Relaxed crystal structures

NaFeO2 (P41212), relaxed in r2SCAN:
{"group": "P4_12_12", "cell": {"a": 5.548, "c": 7.152}, "sites": [["Na", "4a", 0.6977, 0.6977, 0], ["Fe", "4a", 0.3141, 0.3141, 0], ["O", "8b", 0.2227, 0.1445, 0.2122]]}

NaFeO2 (Fd-3m), relaxed in r2SCAN:
{"group": "Fd-3m", "origin": 2, "cell": {"a": 8.372}, "sites": [["Na", "8b", 0.375, 0.375, 0.375], ["Fe", "8a", 0.125, 0.125, 0.125], ["O", "16c", 0, 0, 0]]}

CsNaFe2O4 (P21), relaxed in r2SCAN:
{"group": "P2_1", "cell": {"a": 7.934, "b": 5.839, "c": 5.654, "beta": 91}, "sites": [["Na", "2a", 0.0392, 0.49, 0.4021], ["Cs", "2a", 0.3528, 0.4573, 0.9463], ["Fe", "2a", 0.1221, -0.0563, 0.0617], ["Fe", "2a", 0.3717, -0.063, 0.5433], ["O", "2a", 0.179, 0.8401, 0.3647], ["O", "2a", 0.2929, 0.9689, 0.848], ["O", "2a", 0.0202, 0.2291, 0.0837], ["O", "2a", 0.4582, 0.2192, 0.4574]]}

Na3Fe2O3N (P21), relaxed in r2SCAN:
{"group": "P2_1", "cell": {"a": 6.904, "b": 5.714, "c": 6.004, "beta": 92.37}, "sites": [["Na", "2a", 0.0536, 0.3694, 0.3532], ["Na", "2a", 0.3674, 0.2297, 0.0767], ["Na", "2a", 0.2775, 0.49, 0.697], ["Fe", "2a", 0.1382, 0.7801, 0.0717], ["Fe", "2a", 0.3692, 0.9291, 0.5753], ["O", "2a", 0.1707, 0.7762, 0.3908], ["N", "2a", 0.3084, 0.8861, 0.8669], ["O", "2a", 0.0933, 0.4578, -0.0093], ["O", "2a", 0.4018, 0.2361, 0.4615]]}

NaCaFeN2 (P212121), relaxed in r2SCAN:
{"group": "P2_12_12_1", "cell": {"a": 5.482, "b": 5.554, "c": 8.976}, "sites": [["Na", "4a", 0.5074, 0.2625, -0.058], ["Ca", "4a", 0.5651, 0.1573, 0.3063], ["Fe", "4a", -0.0446, 0.7396, 0.1266], ["N", "4a", 0.1617, -0.0237, 0.2502], ["N", "4a", 0.1894, 0.6084, -0.0257]]}

NaFe2O2N (Cm), relaxed in r2SCAN:
{"group": "Cm", "cell": {"a": 5.817, "b": 10.034, "c": 5.231, "beta": 90.19}, "sites": [["Na", "2a", 0.335, 0, 0], ["Na", "2a", 0.6723, 0, 0.5001], ["Fe", "4b", 0.8399, 0.1728, 0.0083], ["Fe", "4b", 0.1623, 0.1698, 0.5271], ["O", "4b", 0.8591, 0.1961, 0.3689], ["N", "4b", 0.136, 0.1999, 0.8658], ["O", "2a", 0.2751, 0, 0.4488], ["O", "2a", 0.7313, 0, 0.9557]]}

NaFe2O2N (Cmc21), relaxed in r2SCAN:
{"group": "Cmc2_1", "cell": {"a": 10.217, "b": 5.773, "c": 5.223}, "sites": [["Na", "4a", 0, 0.3202, 0], ["Fe", "8b", 0.1636, 0.8369, 0.0287], ["O", "8b", 0.2031, 0.8589, 0.392], ["N", "4a", 0, 0.256, 0.4742]]}

NaFe2O2N (P21), relaxed in r2SCAN:
{"group": "P2_1", "cell": {"a": 5.837, "b": 5.235, "c": 5.809, "beta": 120.78}, "sites": [["Na", "2a", 0.0082, 0, 0.3354], ["Fe", "2a", 0.3468, 0.0188, 0.0061], ["Fe", "2a", 0.6606, 0.0086, 0.6794], ["N", "2a", 0.3998, 0.3771, 0.068], ["O", "2a", 0.6066, 0.3761, 0.6683], ["O", "2a", 0.0025, 0.4549, 0.2726]]}

NaFe4O2N3 (Cmc21), relaxed in r2SCAN:
{"group": "Cmc2_1", "cell": {"a": 16.41, "b": 5.615, "c": 5.195}, "sites": [["Na", "4a", 0, 0.3203, 0], ["Fe", "8b", 0.1023, 0.8325, 0.0235], ["Fe", "8b", 0.2075, 0.337, 0.0259], ["O", "8b", 0.1207, 0.8488, 0.394], ["N", "8b", 0.1984, 0.3408, 0.3991], ["N", "4a", 0, 0.2587, 0.4649]]}

NaFe3O2N2 (P21), relaxed in r2SCAN:
{"group": "P2_1", "cell": {"a": 4.66, "b": 4.576, "c": 8.969, "beta": 90.22}, "sites": [["Na", "2a", 0.5046, 0, 0.1249], ["Fe", "2a", 0.007, 0.4986, 0.1346], ["Fe", "2a", 0.4903, 0.4972, 0.3808], ["Fe", "2a", 0.0073, -0.0137, 0.3855], ["O", "2a", 0.1797, 0.2444, -0.0005], ["O", "2a", 0.7711, 0.2719, 0.2702], ["N", "2a", 0.2325, 0.7113, 0.2734], ["N", "2a", 0.2536, 0.2419, 0.5024]]}

NaFe2O2N (Cc), relaxed in r2SCAN:
{"group": "Cc", "cell": {"a": 9.954, "b": 5.858, "c": 5.231, "beta": 89.97}, "sites": [["Na", "4a", 0, 0.3352, 0], ["Fe", "4a", 0.1743, 0.8484, 0.0189], ["Fe", "4a", 0.8296, 0.8338, 0.007], ["N", "4a", 0.2047, 0.8584, 0.3778], ["O", "4a", 0.805, 0.8587, 0.3761], ["O", "4a", 0.004, 0.2707, 0.4511]]}

Na2Fe3O4N (P21), relaxed in r2SCAN:
{"group": "P2_1", "cell": {"a": 9.107, "b": 5.4, "c": 5.617, "beta": 109.13}, "sites": [["Na", "2a", 0.1026, 0.4881, 0.4773], ["Na", "2a", 0.3041, 0.487, 0.0865], ["Fe", "2a", 0.1057, -0.0019, 0.131], ["Fe", "2a", 0.3097, 0.0071, 0.7243], ["Fe", "2a", 0.4919, -0.0143, 0.3225], ["O", "2a", 0.0664, 0.3344, 0.0806], ["O", "2a", 0.1291, 0.9178, 0.462], ["O", "2a", 0.5297, 0.3322, 0.3754], ["O", "2a", 0.2912, 0.922, 0.0566], ["N", "2a", 0.3502, 0.3295, 0.7287]]}

NaFe3O2N2 (Pc), relaxed in r2SCAN:
{"group": "Pc", "cell": {"a": 6.575, "b": 5.67, "c": 5.197, "beta": 90.83}, "sites": [["Na", "2a", 0, 0.3346, 0], ["Fe", "2a", 0.2645, 0.8418, 0.0071], ["Fe", "2a", 0.4924, 0.3358, 0.0001], ["Fe", "2a", 0.7373, 0.8317, -0.0011], ["N", "2a", 0.2902, 0.8496, 0.3747], ["N", "2a", 0.5055, 0.3409, 0.3751], ["O", "2a", 0.7189, 0.8497, 0.3709], ["O", "2a", -0.0018, 0.2747, 0.4366]]}

NaFe2O2N (P21), relaxed in HSE06:
{"group": "P2_1", "cell": {"a": 5.865, "b": 5.258, "c": 5.86, "beta": 120.99}, "sites": [["Na", "2a", 0.006, 0, 0.337], ["Fe", "2a", 0.346, 0.018, 0.0067], ["Fe", "2a", 0.6605, 0.0101, 0.68], ["N", "2a", 0.4002, 0.377, 0.068], ["O", "2a", 0.6064, 0.3764, 0.6671], ["O", "2a", 0.0037, 0.4541, 0.2725]]}

CsNaFe2O4 (Pma2), relaxed in r2SCAN:
{"group": "Pma2", "cell": {"a": 6.088, "b": 8.075, "c": 5.525}, "sites": [["Cs", "2c", 0.25, 0.3431, 0], ["Na", "2a", 0, 0, 0.4892], ["Fe", "2c", 0.25, 0.624, 0.4968], ["Fe", "2c", 0.25, 0.8789, 0.9963], ["O", "2a", 0, 0, 0.0764], ["O", "2b", 0, 0.5, 0.5588], ["O", "2c", 0.25, 0.6895, 0.1768], ["O", "2c", 0.25, 0.8308, 0.6649]]}

CsNaFe2O4 (Pc), relaxed in r2SCAN:
{"group": "Pn", "cell": {"a": 5.535, "b": 5.994, "c": 8.029, "beta": 90.53}, "sites": [["Na", "2a", 0.52, 0.1199, 0.11], ["Cs", "2a", 0.5172, 0.6987, 0.3458], ["Fe", "2a", 0.0182, 0.7784, 0.0609], ["Fe", "2a", 0.0187, 0.262, 0.31], ["O", "2a", 0.9199, 0.039, 0.1634], ["O", "2a", 0.9756, 0.5346, 0.2022], ["O", "2a", 0.3421, 0.7954, 0.002], ["O", "2a", 0.3459, 0.2268, 0.3588]]}
